Relaxed structures from a DFT study of the ligand transfer F* + BCl3 → Cl* + BFCl2, which hands Cl to a top Hf atom (originally bonded to 6 F) on amorphous HfF4

They can include metastable forms and reference structures, such as a clean host or a free molecule. Learned potentials proposed many of the starting structures, and made any amorphous part.

A slab (84 F and 21 Hf atoms), relaxed in r2SCAN+rVV10 with the first 41 atoms held:
105
Lattice="11.8 0 0 0 11.8 0 0 0 27.5" pbc="T T F"
F 5.717 9.584 6
F 1.492 7.548 6.907
F 9.397 2.659 7.144
F 1.214 11.111 7.293
F 5.964 4.958 7.647
F 2.848 3.16 7.697
F 9.274 11.02 7.718
F 5.382 11.571 7.737
F 3.58 6.214 7.822
F 3.494 8.928 7.803
Hf 5.394 9.531 7.841
F 5.854 7.575 8.051
F 11.416 1.073 8.326
F 5.754 2.096 8.572
F 0.294 3.442 8.555
F 7.288 9.639 8.612
F 8.407 6.707 8.658
Hf 2.073 7.484 8.687
Hf 10.201 2.698 8.822
F 10.072 4.825 8.817
F 11.653 7.276 8.796
F 3.118 0.094 8.944
F 1.584 5.478 9.087
Hf 5.205 5.897 9.073
Hf 1.021 11.507 9.11
F 1.482 9.423 9.271
Hf 2.189 3.504 9.42
Hf 8.826 10.73 9.517
Hf 5.036 0.693 9.615
F 9.318 0.978 9.594
F 9.474 8.8 9.646
Hf 9.971 6.732 9.745
F 4.931 10.3 9.732
F 11.016 10.793 9.744
F 8.427 3.249 9.844
F 3.878 7.447 9.807
F 1.375 1.622 9.867
F 7.02 11.754 9.894
F 3.743 4.77 10.005
F 3.712 2.307 10.123
F 6.196 4.356 10.172
F 6.274 6.848 10.533
F 10.862 2.771 10.877
F 1.663 7.325 10.863
F 10.911 5.329 10.997
F 1.721 11.215 11.131
F 6.022 1.929 11.168
F 11.093 7.774 11.231
F 1.29 3.806 11.306
F 8.682 6.654 11.333
F 4.147 0.241 11.475
Hf 7.342 3.405 11.541
F 7.391 8.911 11.527
F 9.024 11.045 11.599
F 8.412 1.656 12.018
F 11.289 0.402 12.116
F 9.148 4.092 12.214
F 6.875 5.18 12.38
Hf 11.332 3.987 12.484
Hf 6.969 7.291 12.49
F 2.308 9.228 12.5
F 4.937 7.17 12.646
Hf 0.804 7.776 12.627
F 0.621 5.713 12.829
F 11.579 9.575 12.813
Hf 2.888 11.155 12.793
F 4.638 10.105 12.868
F 2.371 1.364 13.038
Hf 9.674 0.488 13.117
F 4.183 4.454 13.289
F 10.512 2.385 13.457
F 6.79 2.955 13.503
F 2.517 6.929 13.54
F 10.863 7.351 13.635
F 1.105 3.383 13.748
F 4.608 1.494 13.805
F 8.458 6.965 13.862
F 6.681 8.818 13.923
F 9.487 10.427 14.033
F 6.556 11.541 13.963
F 1.274 11.062 14.073
F 10.439 4.864 14.201
Hf 3.085 2.899 14.316
F 6.14 6.241 14.476
Hf 4.167 6.267 14.526
F 8.375 1.225 14.615
F 0.951 8.532 14.678
F 10.938 0.281 14.781
F 3.577 11.006 14.787
F 4.248 8.389 14.867
Hf 5.423 10.075 14.904
Hf 11.414 10.07 14.903
Hf 6.373 1.655 15.05
F 2.787 4.742 15.165
Hf 9.964 6.53 15.315
F 4.899 3.105 15.452
F 10.159 8.564 15.699
F 2.492 1.954 15.811
F 5.515 0.125 16.066
F 11.541 6.232 16.301
F 8.601 5.908 16.45
F 4.264 6.352 16.397
F 6.223 9.45 16.486
F 7.112 2.332 16.626
F 0.167 10.39 16.662

A slab (1 B, 3 Cl, 84 F and 21 Hf atoms), relaxed in r2SCAN+rVV10 with the first 41 atoms held:
109
Lattice="11.8 0 0 0 11.8 0 0 0 27.5" pbc="T T F"
F 5.717 9.584 6
F 1.492 7.548 6.907
F 9.397 2.659 7.144
F 1.214 11.111 7.293
F 5.964 4.958 7.647
F 2.848 3.16 7.697
F 9.274 11.02 7.718
F 5.382 11.571 7.737
F 3.58 6.214 7.822
F 3.494 8.928 7.803
Hf 5.394 9.531 7.841
F 5.854 7.575 8.051
F 11.416 1.073 8.326
F 5.754 2.096 8.572
F 0.294 3.442 8.555
F 7.288 9.639 8.612
F 8.407 6.707 8.658
Hf 2.073 7.484 8.687
Hf 10.201 2.698 8.822
F 10.072 4.825 8.817
F 11.653 7.276 8.796
F 3.118 0.094 8.944
F 1.584 5.478 9.087
Hf 5.205 5.897 9.073
Hf 1.021 11.507 9.11
F 1.482 9.423 9.271
Hf 2.189 3.504 9.42
Hf 8.826 10.73 9.517
Hf 5.036 0.693 9.615
F 9.318 0.978 9.594
F 9.474 8.8 9.646
Hf 9.971 6.732 9.745
F 4.931 10.3 9.732
F 11.016 10.793 9.744
F 8.427 3.249 9.844
F 3.878 7.447 9.807
F 1.375 1.622 9.867
F 7.02 11.754 9.894
F 3.743 4.77 10.005
F 3.712 2.307 10.123
F 6.196 4.356 10.172
F 6.273 6.847 10.538
F 10.86 2.771 10.875
F 1.655 7.342 10.863
F 10.902 5.325 10.992
F 1.734 11.206 11.123
F 6.021 1.927 11.166
F 1.292 3.806 11.3
F 8.68 6.654 11.346
F 11.076 7.757 11.258
F 4.162 0.238 11.467
Hf 7.34 3.403 11.545
F 7.386 8.904 11.536
F 9.027 11.042 11.596
F 8.411 1.653 12.006
F 11.302 0.398 12.103
F 9.139 4.088 12.21
F 6.865 5.175 12.402
Hf 11.336 3.992 12.482
Hf 6.965 7.282 12.49
F 2.317 9.224 12.497
Hf 0.804 7.773 12.637
F 4.949 7.134 12.665
F 0.637 5.715 12.8
F 11.565 9.557 12.818
Hf 2.908 11.15 12.779
F 4.664 10.106 12.858
F 2.375 1.365 12.993
Hf 9.687 0.498 13.104
F 4.163 4.427 13.293
F 10.519 2.388 13.447
F 6.771 2.93 13.5
F 2.519 6.911 13.532
F 1.118 3.381 13.74
F 10.868 7.303 13.689
F 4.596 1.421 13.803
F 8.427 6.919 13.914
F 6.689 8.785 13.938
F 9.505 10.455 14.033
F 1.275 11.096 14.027
F 6.584 11.502 13.98
F 10.457 4.88 14.158
Hf 3.088 2.86 14.303
F 8.384 1.231 14.589
Hf 4.134 6.245 14.555
F 6.098 6.198 14.557
F 0.982 8.557 14.659
F 10.951 0.313 14.777
F 4.242 8.376 14.83
F 3.552 10.947 14.779
Hf 5.412 10.045 14.907
Hf 11.449 10.112 14.896
Hf 6.378 1.601 15.037
F 2.808 4.685 15.198
Hf 9.936 6.536 15.335
F 4.911 3.043 15.442
F 10.235 8.598 15.625
F 2.485 1.901 15.786
F 5.477 0.081 16.048
F 8.659 4.925 15.992
F 11.558 6.184 16.205
F 4.053 6.455 16.417
F 6.189 9.403 16.495
F 7.128 2.15 16.657
F 0.217 10.416 16.654
B 8.21 5.135 17.408
Cl 8.666 7.11 17.427
Cl 6.469 4.98 17.594
Cl 9.299 4.267 18.498

A slab (1 B, 3 Cl, 84 F and 21 Hf atoms), relaxed in r2SCAN+rVV10 with the first 41 atoms held:
109
Lattice="11.8 0 0 0 11.8 0 0 0 27.5" pbc="T T F"
F 5.717 9.584 6
F 1.492 7.548 6.907
F 9.397 2.659 7.144
F 1.214 11.111 7.293
F 5.964 4.958 7.647
F 2.848 3.16 7.697
F 9.274 11.02 7.718
F 5.382 11.571 7.737
F 3.58 6.214 7.822
F 3.494 8.928 7.803
Hf 5.394 9.531 7.841
F 5.854 7.575 8.051
F 11.416 1.073 8.326
F 5.754 2.096 8.572
F 0.294 3.442 8.555
F 7.288 9.639 8.612
F 8.407 6.707 8.658
Hf 2.073 7.484 8.687
Hf 10.201 2.698 8.822
F 10.072 4.825 8.817
F 11.653 7.276 8.796
F 3.118 0.094 8.944
F 1.584 5.478 9.087
Hf 5.205 5.897 9.073
Hf 1.021 11.507 9.11
F 1.482 9.423 9.271
Hf 2.189 3.504 9.42
Hf 8.826 10.73 9.517
Hf 5.036 0.693 9.615
F 9.318 0.978 9.594
F 9.474 8.8 9.646
Hf 9.971 6.732 9.745
F 4.931 10.3 9.732
F 11.016 10.793 9.744
F 8.427 3.249 9.844
F 3.878 7.447 9.807
F 1.375 1.622 9.867
F 7.02 11.754 9.894
F 3.743 4.77 10.005
F 3.712 2.307 10.123
F 6.196 4.356 10.172
F 6.283 6.853 10.52
F 10.87 2.757 10.871
F 1.666 7.337 10.865
F 10.913 5.32 10.994
F 1.705 11.223 11.129
F 6.029 1.938 11.17
F 11.091 7.759 11.237
F 1.312 3.767 11.311
F 8.69 6.679 11.346
F 4.131 0.249 11.479
Hf 7.349 3.417 11.548
F 7.373 8.938 11.475
F 9.017 11.051 11.6
F 8.412 1.666 12.023
F 11.286 0.368 12.13
F 9.163 4.093 12.218
F 6.906 5.213 12.372
Hf 11.36 3.974 12.471
Hf 6.959 7.33 12.465
F 2.271 9.237 12.499
F 4.92 7.203 12.603
Hf 0.798 7.758 12.637
F 0.692 5.685 12.769
F 11.509 9.521 12.839
Hf 2.858 11.165 12.795
F 4.604 10.114 12.868
Hf 9.667 0.491 13.123
F 2.375 1.367 13.081
F 4.223 4.489 13.303
F 10.541 2.37 13.442
F 6.8 2.989 13.509
F 2.52 6.956 13.573
F 10.89 7.21 13.645
F 4.622 1.555 13.81
F 1.129 3.395 13.762
F 8.494 7.169 13.864
F 6.657 8.892 13.859
F 6.541 11.591 13.946
F 9.446 10.445 14.051
F 1.242 11.043 14.07
F 10.518 4.817 14.193
Hf 3.1 2.93 14.342
F 6.185 6.363 14.406
Hf 4.199 6.301 14.504
F 8.379 1.253 14.622
F 0.929 8.537 14.676
F 10.922 0.276 14.793
F 3.566 11.045 14.783
F 4.258 8.413 14.882
Hf 5.42 10.119 14.886
Hf 11.376 10.059 14.912
Hf 6.385 1.696 15.063
F 2.807 4.79 15.16
Hf 9.846 6.446 15.256
F 4.917 3.146 15.476
F 10.142 8.507 15.613
F 8.389 5.323 15.66
F 2.523 1.985 15.841
F 0.136 6.15 15.814
F 5.514 0.153 16.059
F 4.401 6.317 16.368
F 6.276 9.477 16.436
F 7.114 2.325 16.663
F 0.091 10.358 16.687
B 0.344 6.015 17.265
Cl 0.704 4.333 17.687
Cl 10.19 6.393 17.759
Cl 1.378 7.313 17.869

A slab (1 B, 3 Cl, 84 F and 21 Hf atoms), relaxed in r2SCAN+rVV10 with the first 41 atoms held:
109
Lattice="11.8 0 0 0 11.8 0 0 0 27.5" pbc="T T F"
F 5.717 9.584 6
F 1.492 7.548 6.907
F 9.397 2.659 7.144
F 1.214 11.111 7.293
F 5.964 4.958 7.647
F 2.848 3.16 7.697
F 9.274 11.02 7.718
F 5.382 11.571 7.737
F 3.58 6.214 7.822
F 3.494 8.928 7.803
Hf 5.394 9.531 7.841
F 5.854 7.575 8.051
F 11.416 1.073 8.326
F 5.754 2.096 8.572
F 0.294 3.442 8.555
F 7.288 9.639 8.612
F 8.407 6.707 8.658
Hf 2.073 7.484 8.687
Hf 10.201 2.698 8.822
F 10.072 4.825 8.817
F 11.653 7.276 8.796
F 3.118 0.094 8.944
F 1.584 5.478 9.087
Hf 5.205 5.897 9.073
Hf 1.021 11.507 9.11
F 1.482 9.423 9.271
Hf 2.189 3.504 9.42
Hf 8.826 10.73 9.517
Hf 5.036 0.693 9.615
F 9.318 0.978 9.594
F 9.474 8.8 9.646
Hf 9.971 6.732 9.745
F 4.931 10.3 9.732
F 11.016 10.793 9.744
F 8.427 3.249 9.844
F 3.878 7.447 9.807
F 1.375 1.622 9.867
F 7.02 11.754 9.894
F 3.743 4.77 10.005
F 3.712 2.307 10.123
F 6.196 4.356 10.172
F 6.268 6.857 10.529
F 10.863 2.754 10.871
F 1.652 7.354 10.861
F 10.906 5.313 10.99
F 1.711 11.216 11.127
F 6.033 1.941 11.172
F 1.313 3.761 11.305
F 8.673 6.66 11.33
F 11.068 7.742 11.267
F 4.137 0.247 11.48
Hf 7.353 3.421 11.549
F 7.379 8.932 11.49
F 9.021 11.055 11.597
F 8.415 1.667 12.027
F 11.298 0.36 12.129
F 9.16 4.094 12.233
F 6.881 5.208 12.386
Hf 11.365 3.977 12.47
Hf 6.961 7.322 12.47
F 2.276 9.226 12.503
Hf 0.795 7.752 12.646
F 0.712 5.689 12.733
F 4.932 7.181 12.651
F 11.511 9.513 12.849
Hf 2.864 11.152 12.789
F 4.618 10.108 12.865
Hf 9.68 0.494 13.12
F 2.389 1.354 13.083
F 4.2 4.486 13.311
F 10.555 2.367 13.442
F 6.809 2.987 13.512
F 2.52 6.946 13.574
F 1.157 3.394 13.749
F 10.919 7.199 13.712
F 4.642 1.553 13.813
F 8.457 7.087 13.846
F 6.666 8.865 13.89
F 9.45 10.453 14.042
F 6.557 11.583 13.951
F 1.253 11.036 14.064
F 10.601 4.835 14.173
Hf 3.113 2.92 14.333
Hf 4.175 6.298 14.537
F 6.15 6.296 14.503
F 8.392 1.253 14.629
F 0.944 8.532 14.691
F 10.932 0.271 14.796
F 3.578 11.051 14.777
F 4.254 8.427 14.866
Hf 5.423 10.118 14.883
Hf 11.381 10.051 14.917
Hf 6.403 1.694 15.061
F 2.82 4.761 15.197
Hf 9.849 6.429 15.304
F 4.939 3.147 15.479
F 10.139 8.546 15.612
F 8.576 5.048 15.714
F 2.54 1.992 15.848
F 5.523 0.158 16.058
F 4.23 6.423 16.414
F 11.312 6.151 16.457
F 6.229 9.483 16.466
F 7.125 2.311 16.677
F 0.121 10.357 16.688
Cl 8.453 7.256 17.537
B 8.032 5.596 18.145
Cl 6.377 5.169 18.205
Cl 9.306 4.624 18.775

A slab (1 Cl, 83 F and 21 Hf atoms), relaxed in r2SCAN+rVV10 with the first 41 atoms held:
105
Lattice="11.8 0 0 0 11.8 0 0 0 27.5" pbc="T T F"
F 5.717 9.584 6
F 1.492 7.548 6.907
F 9.397 2.659 7.144
F 1.214 11.111 7.293
F 5.964 4.958 7.647
F 2.848 3.16 7.697
F 9.274 11.02 7.718
F 5.382 11.571 7.737
F 3.58 6.214 7.822
F 3.494 8.928 7.803
Hf 5.394 9.531 7.841
F 5.854 7.575 8.051
F 11.416 1.073 8.326
F 5.754 2.096 8.572
F 0.294 3.442 8.555
F 7.288 9.639 8.612
F 8.407 6.707 8.658
Hf 2.073 7.484 8.687
Hf 10.201 2.698 8.822
F 10.072 4.825 8.817
F 11.653 7.276 8.796
F 3.118 0.094 8.944
F 1.584 5.478 9.087
Hf 5.205 5.897 9.073
Hf 1.021 11.507 9.11
F 1.482 9.423 9.271
Hf 2.189 3.504 9.42
Hf 8.826 10.73 9.517
Hf 5.036 0.693 9.615
F 9.318 0.978 9.594
F 9.474 8.8 9.646
Hf 9.971 6.732 9.745
F 4.931 10.3 9.732
F 11.016 10.793 9.744
F 8.427 3.249 9.844
F 3.878 7.447 9.807
F 1.375 1.622 9.867
F 7.02 11.754 9.894
F 3.743 4.77 10.005
F 3.712 2.307 10.123
F 6.196 4.356 10.172
F 6.274 6.847 10.534
F 10.864 2.77 10.876
F 1.663 7.325 10.863
F 10.911 5.329 10.995
F 1.72 11.215 11.13
F 6.022 1.928 11.169
F 11.093 7.774 11.23
F 1.292 3.806 11.307
F 8.684 6.655 11.335
F 4.148 0.24 11.475
Hf 7.343 3.404 11.541
F 7.39 8.91 11.535
F 9.024 11.046 11.599
F 8.411 1.655 12.018
F 11.289 0.403 12.118
F 9.149 4.09 12.211
F 6.878 5.18 12.377
Hf 11.332 3.988 12.483
Hf 6.969 7.288 12.494
F 2.307 9.229 12.497
F 4.933 7.175 12.64
Hf 0.803 7.778 12.627
F 0.62 5.714 12.827
F 11.576 9.576 12.812
Hf 2.887 11.155 12.792
F 4.637 10.104 12.869
F 2.373 1.365 13.034
Hf 9.674 0.489 13.118
F 4.185 4.457 13.285
F 10.512 2.386 13.457
F 6.79 2.956 13.503
F 2.515 6.929 13.541
F 10.86 7.353 13.634
F 1.106 3.383 13.749
F 4.61 1.496 13.804
F 8.465 6.965 13.868
F 6.68 8.816 13.929
F 9.485 10.429 14.032
F 6.556 11.539 13.966
F 1.271 11.067 14.068
F 10.435 4.868 14.193
Hf 3.086 2.899 14.314
F 6.143 6.248 14.455
Hf 4.167 6.267 14.518
F 8.374 1.227 14.616
F 0.955 8.54 14.672
F 10.935 0.282 14.784
F 3.573 11.004 14.786
F 4.246 8.386 14.871
Hf 5.421 10.074 14.905
Hf 11.413 10.071 14.902
Hf 6.373 1.655 15.05
F 2.788 4.743 15.162
Hf 9.971 6.53 15.313
F 4.901 3.109 15.449
F 10.157 8.565 15.693
F 2.502 1.944 15.806
F 5.508 0.128 16.063
F 11.61 6.278 16.2
F 4.296 6.332 16.389
F 6.212 9.454 16.493
F 7.106 2.325 16.633
F 0.168 10.385 16.661
Cl 8.397 5.74 16.815

A slab (84 F and 21 Hf atoms), relaxed in r2SCAN+rVV10 with the first 41 atoms held:
105
Lattice="11.8 0 0 0 11.8 0 0 0 30" pbc="T T F"
F 5.717 9.584 6
F 1.492 7.548 6.907
F 9.397 2.659 7.144
F 1.214 11.111 7.293
F 5.964 4.958 7.647
F 2.848 3.16 7.697
F 9.274 11.02 7.718
F 5.382 11.571 7.737
F 3.58 6.214 7.822
F 3.494 8.928 7.803
Hf 5.394 9.531 7.841
F 5.854 7.575 8.051
F 11.416 1.073 8.326
F 5.754 2.096 8.572
F 0.294 3.442 8.555
F 7.288 9.639 8.612
F 8.407 6.707 8.658
Hf 2.073 7.484 8.687
Hf 10.201 2.698 8.822
F 10.072 4.825 8.817
F 11.653 7.276 8.796
F 3.118 0.094 8.944
F 1.584 5.478 9.087
Hf 5.205 5.897 9.073
Hf 1.021 11.507 9.11
F 1.482 9.423 9.271
Hf 2.189 3.504 9.42
Hf 8.826 10.73 9.517
Hf 5.036 0.693 9.615
F 9.318 0.978 9.594
F 9.474 8.8 9.646
Hf 9.971 6.732 9.745
F 4.931 10.3 9.732
F 11.016 10.793 9.744
F 8.427 3.249 9.844
F 3.878 7.447 9.807
F 1.375 1.622 9.867
F 7.02 11.754 9.894
F 3.743 4.77 10.005
F 3.712 2.307 10.123
F 6.196 4.356 10.172
F 6.274 6.848 10.533
F 10.862 2.771 10.877
F 1.663 7.325 10.863
F 10.911 5.329 10.997
F 1.721 11.215 11.131
F 6.022 1.929 11.168
F 11.093 7.774 11.231
F 1.29 3.806 11.306
F 8.682 6.654 11.333
F 4.147 0.241 11.475
Hf 7.342 3.405 11.541
F 7.391 8.911 11.527
F 9.024 11.045 11.599
F 8.412 1.656 12.018
F 11.289 0.402 12.116
F 9.148 4.092 12.215
F 6.875 5.18 12.38
Hf 11.332 3.987 12.484
Hf 6.969 7.291 12.49
F 2.308 9.228 12.5
F 4.937 7.17 12.646
Hf 0.804 7.776 12.627
F 0.621 5.713 12.829
F 11.579 9.575 12.813
Hf 2.888 11.155 12.793
F 4.638 10.105 12.868
F 2.371 1.364 13.038
Hf 9.674 0.488 13.117
F 4.183 4.454 13.289
F 10.512 2.385 13.457
F 6.79 2.955 13.503
F 2.517 6.929 13.54
F 10.863 7.351 13.635
F 1.105 3.383 13.748
F 4.608 1.494 13.805
F 8.458 6.966 13.862
F 6.681 8.818 13.923
F 9.486 10.427 14.033
F 6.556 11.541 13.963
F 1.274 11.062 14.073
F 10.44 4.864 14.201
Hf 3.085 2.899 14.316
F 6.14 6.241 14.476
Hf 4.167 6.267 14.526
F 8.375 1.225 14.615
F 0.951 8.532 14.678
F 10.938 0.281 14.781
F 3.577 11.006 14.787
F 4.248 8.389 14.867
Hf 5.423 10.075 14.904
Hf 11.414 10.07 14.903
Hf 6.373 1.655 15.05
F 2.787 4.742 15.165
Hf 9.964 6.53 15.315
F 4.899 3.105 15.452
F 10.159 8.564 15.699
F 2.492 1.954 15.811
F 5.515 0.126 16.066
F 11.541 6.232 16.301
F 8.6 5.907 16.45
F 4.264 6.352 16.397
F 6.223 9.45 16.486
F 7.112 2.332 16.626
F 0.167 10.389 16.662

A slab (1 Cl, 83 F and 21 Hf atoms), relaxed in r2SCAN+rVV10 with the first 41 atoms held:
105
Lattice="11.8 0 0 0 11.8 0 0 0 30" pbc="T T F"
F 5.717 9.584 6
F 1.492 7.548 6.907
F 9.397 2.659 7.144
F 1.214 11.111 7.293
F 5.964 4.958 7.647
F 2.848 3.16 7.697
F 9.274 11.02 7.718
F 5.382 11.571 7.737
F 3.58 6.214 7.822
F 3.494 8.928 7.803
Hf 5.394 9.531 7.841
F 5.854 7.575 8.051
F 11.416 1.073 8.326
F 5.754 2.096 8.572
F 0.294 3.442 8.555
F 7.288 9.639 8.612
F 8.407 6.707 8.658
Hf 2.073 7.484 8.687
Hf 10.201 2.698 8.822
F 10.072 4.825 8.817
F 11.653 7.276 8.796
F 3.118 0.094 8.944
F 1.584 5.478 9.087
Hf 5.205 5.897 9.073
Hf 1.021 11.507 9.11
F 1.482 9.423 9.271
Hf 2.189 3.504 9.42
Hf 8.826 10.73 9.517
Hf 5.036 0.693 9.615
F 9.318 0.978 9.594
F 9.474 8.8 9.646
Hf 9.971 6.732 9.745
F 4.931 10.3 9.732
F 11.016 10.793 9.744
F 8.427 3.249 9.844
F 3.878 7.447 9.807
F 1.375 1.622 9.867
F 7.02 11.754 9.894
F 3.743 4.77 10.005
F 3.712 2.307 10.123
F 6.196 4.356 10.172
F 6.275 6.848 10.533
F 10.864 2.77 10.876
F 1.663 7.325 10.864
F 10.913 5.329 10.996
F 1.719 11.216 11.131
F 6.022 1.929 11.169
F 11.093 7.774 11.23
F 1.292 3.805 11.307
F 8.684 6.655 11.334
F 4.148 0.241 11.476
Hf 7.343 3.405 11.541
F 7.391 8.911 11.531
F 9.024 11.046 11.599
F 8.411 1.656 12.018
F 11.289 0.403 12.117
F 9.15 4.091 12.21
F 6.878 5.181 12.376
Hf 11.333 3.988 12.483
Hf 6.969 7.29 12.492
F 2.305 9.229 12.497
F 4.933 7.177 12.639
Hf 0.802 7.777 12.627
F 0.622 5.713 12.828
F 11.573 9.575 12.813
Hf 2.886 11.154 12.792
F 4.635 10.101 12.868
F 2.374 1.363 13.041
Hf 9.674 0.49 13.118
F 4.187 4.459 13.288
F 10.512 2.386 13.457
F 6.793 2.96 13.504
F 2.516 6.931 13.541
F 10.86 7.349 13.632
F 1.107 3.383 13.749
F 4.612 1.505 13.804
F 8.465 6.966 13.866
F 6.683 8.819 13.925
F 9.483 10.431 14.035
F 6.553 11.544 13.961
F 1.273 11.061 14.073
F 10.436 4.867 14.193
Hf 3.086 2.902 14.317
Hf 4.169 6.27 14.518
F 6.144 6.253 14.454
F 8.375 1.227 14.618
F 0.951 8.537 14.673
F 10.939 0.282 14.781
F 3.579 11.012 14.785
F 4.248 8.389 14.87
Hf 5.425 10.077 14.902
Hf 11.411 10.07 14.903
Hf 6.374 1.661 15.051
F 2.788 4.746 15.162
Hf 9.968 6.528 15.313
F 4.901 3.112 15.454
F 10.156 8.562 15.691
F 2.503 1.949 15.81
F 5.518 0.13 16.065
F 11.603 6.275 16.206
F 4.296 6.336 16.388
F 6.218 9.454 16.488
F 7.111 2.338 16.63
F 0.159 10.385 16.664
Cl 8.388 5.731 16.804

A slab (1 Cl, 83 F and 21 Hf atoms), relaxed in r2SCAN+rVV10 with the first 41 atoms held:
105
Lattice="11.8 0 0 0 11.8 0 0 0 30" pbc="T T F"
F 5.717 9.584 6
F 1.492 7.548 6.907
F 9.397 2.659 7.144
F 1.214 11.111 7.293
F 5.964 4.958 7.647
F 2.848 3.16 7.697
F 9.274 11.02 7.718
F 5.382 11.571 7.737
F 3.58 6.214 7.822
F 3.494 8.928 7.803
Hf 5.394 9.531 7.841
F 5.854 7.575 8.051
F 11.416 1.073 8.326
F 5.754 2.096 8.572
F 0.294 3.442 8.555
F 7.288 9.639 8.612
F 8.407 6.707 8.658
Hf 2.073 7.484 8.687
Hf 10.201 2.698 8.822
F 10.072 4.825 8.817
F 11.653 7.276 8.796
F 3.118 0.094 8.944
F 1.584 5.478 9.087
Hf 5.205 5.897 9.073
Hf 1.021 11.507 9.11
F 1.482 9.423 9.271
Hf 2.189 3.504 9.42
Hf 8.826 10.73 9.517
Hf 5.036 0.693 9.615
F 9.318 0.978 9.594
F 9.474 8.8 9.646
Hf 9.971 6.732 9.745
F 4.931 10.3 9.732
F 11.016 10.793 9.744
F 8.427 3.249 9.844
F 3.878 7.447 9.807
F 1.375 1.622 9.867
F 7.02 11.754 9.894
F 3.743 4.77 10.005
F 3.712 2.307 10.123
F 6.196 4.356 10.172
F 6.262 6.861 10.539
F 10.86 2.768 10.877
F 1.654 7.316 10.862
F 10.911 5.334 11
F 1.724 11.207 11.127
F 6.023 1.932 11.164
F 11.092 7.781 11.216
F 1.281 3.817 11.302
F 8.699 6.659 11.347
F 4.153 0.228 11.474
F 7.412 8.935 11.471
Hf 7.336 3.413 11.552
F 9.022 11.048 11.598
F 8.406 1.662 12.02
F 11.285 0.402 12.119
F 9.144 4.097 12.203
F 6.874 5.198 12.407
Hf 7.011 7.32 12.447
Hf 11.326 3.98 12.485
F 2.298 9.214 12.492
Hf 0.79 7.76 12.629
F 5.048 7.073 12.804
F 11.573 9.568 12.81
Hf 2.895 11.131 12.789
F 0.596 5.709 12.863
F 4.649 10.073 12.853
F 2.351 1.33 13.02
Hf 9.668 0.488 13.118
F 4.05 4.408 13.295
F 10.496 2.384 13.458
F 6.766 2.948 13.499
F 2.529 6.916 13.494
F 10.788 7.351 13.59
F 1.086 3.36 13.743
F 4.593 1.452 13.797
F 8.362 6.872 13.919
F 6.721 8.796 13.901
F 6.56 11.526 13.943
F 9.481 10.426 14.032
F 1.283 11.034 14.076
F 10.409 4.85 14.192
Hf 3.059 2.845 14.319
F 8.367 1.22 14.613
Hf 4.071 6.223 14.656
F 0.927 8.496 14.66
F 10.941 0.273 14.777
F 5.949 5.878 14.817
F 3.59 10.973 14.776
F 4.295 8.374 14.87
Hf 5.444 10.053 14.891
Hf 11.412 10.062 14.897
Hf 6.359 1.638 15.043
F 2.764 4.652 15.257
Hf 9.972 6.519 15.309
F 4.866 3.043 15.464
F 10.155 8.553 15.679
F 2.451 1.875 15.799
F 5.522 0.095 16.056
F 11.645 6.263 16.126
F 3.824 6.538 16.491
F 6.297 9.439 16.45
F 7.097 2.314 16.621
F 0.173 10.357 16.656
Cl 8.476 5.782 16.909

A slab (1 Cl, 83 F and 21 Hf atoms), relaxed in r2SCAN+rVV10 with the first 41 atoms held:
105
Lattice="11.8 0 0 0 11.8 0 0 0 30" pbc="T T F"
F 5.717 9.584 6
F 1.492 7.548 6.907
F 9.397 2.659 7.144
F 1.214 11.111 7.293
F 5.964 4.958 7.647
F 2.848 3.16 7.697
F 9.274 11.02 7.718
F 5.382 11.571 7.737
F 3.58 6.214 7.822
F 3.494 8.928 7.803
Hf 5.394 9.531 7.841
F 5.854 7.575 8.051
F 11.416 1.073 8.326
F 5.754 2.096 8.572
F 0.294 3.442 8.555
F 7.288 9.639 8.612
F 8.407 6.707 8.658
Hf 2.073 7.484 8.687
Hf 10.201 2.698 8.822
F 10.072 4.825 8.817
F 11.653 7.276 8.796
F 3.118 0.094 8.944
F 1.584 5.478 9.087
Hf 5.205 5.897 9.073
Hf 1.021 11.507 9.11
F 1.482 9.423 9.271
Hf 2.189 3.504 9.42
Hf 8.826 10.73 9.517
Hf 5.036 0.693 9.615
F 9.318 0.978 9.594
F 9.474 8.8 9.646
Hf 9.971 6.732 9.745
F 4.931 10.3 9.732
F 11.016 10.793 9.744
F 8.427 3.249 9.844
F 3.878 7.447 9.807
F 1.375 1.622 9.867
F 7.02 11.754 9.894
F 3.743 4.77 10.005
F 3.712 2.307 10.123
F 6.196 4.356 10.172
F 6.267 6.846 10.538
F 10.879 2.757 10.867
F 1.626 7.355 10.878
F 10.923 5.313 10.968
F 1.742 11.21 11.125
F 6.018 1.924 11.163
F 1.302 3.836 11.305
F 8.665 6.618 11.314
F 11.035 7.731 11.333
F 4.172 0.241 11.471
Hf 7.339 3.396 11.539
F 7.406 8.893 11.543
F 9.019 11.042 11.592
F 8.407 1.647 12.013
F 11.288 0.401 12.097
F 9.148 4.078 12.186
F 6.868 5.162 12.388
Hf 11.336 3.983 12.464
Hf 6.973 7.271 12.495
F 2.339 9.23 12.508
F 4.936 7.153 12.645
Hf 0.806 7.798 12.668
F 11.629 9.602 12.817
Hf 2.914 11.165 12.785
F 0.545 5.755 12.851
F 4.669 10.112 12.868
F 2.397 1.4 12.972
Hf 9.681 0.485 13.108
F 4.191 4.441 13.276
F 10.519 2.383 13.439
F 6.772 2.926 13.497
F 2.503 6.902 13.55
F 1.11 3.399 13.732
F 4.595 1.425 13.825
F 8.496 6.922 13.834
F 10.927 7.486 13.89
F 6.691 8.788 13.94
F 9.55 10.419 13.991
F 1.278 11.164 14.009
F 6.585 11.506 13.989
F 10.413 4.85 14.141
Hf 3.088 2.885 14.299
Hf 4.175 6.249 14.519
F 6.154 6.237 14.469
F 8.381 1.224 14.609
F 1.066 8.637 14.7
F 10.934 0.308 14.788
F 3.555 10.943 14.789
F 4.248 8.359 14.857
Hf 5.42 10.048 14.911
Hf 11.487 10.124 14.914
Hf 6.375 1.621 15.048
F 2.8 4.727 15.158
F 4.9 3.078 15.432
Hf 9.888 6.406 15.364
F 2.464 1.943 15.782
F 5.494 0.096 16.061
F 8.519 5.575 16.345
F 11.455 6.007 16.331
F 4.294 6.322 16.389
Cl 9.836 8.717 16.35
F 6.191 9.414 16.504
F 7.095 2.275 16.642
F 0.416 10.566 16.579
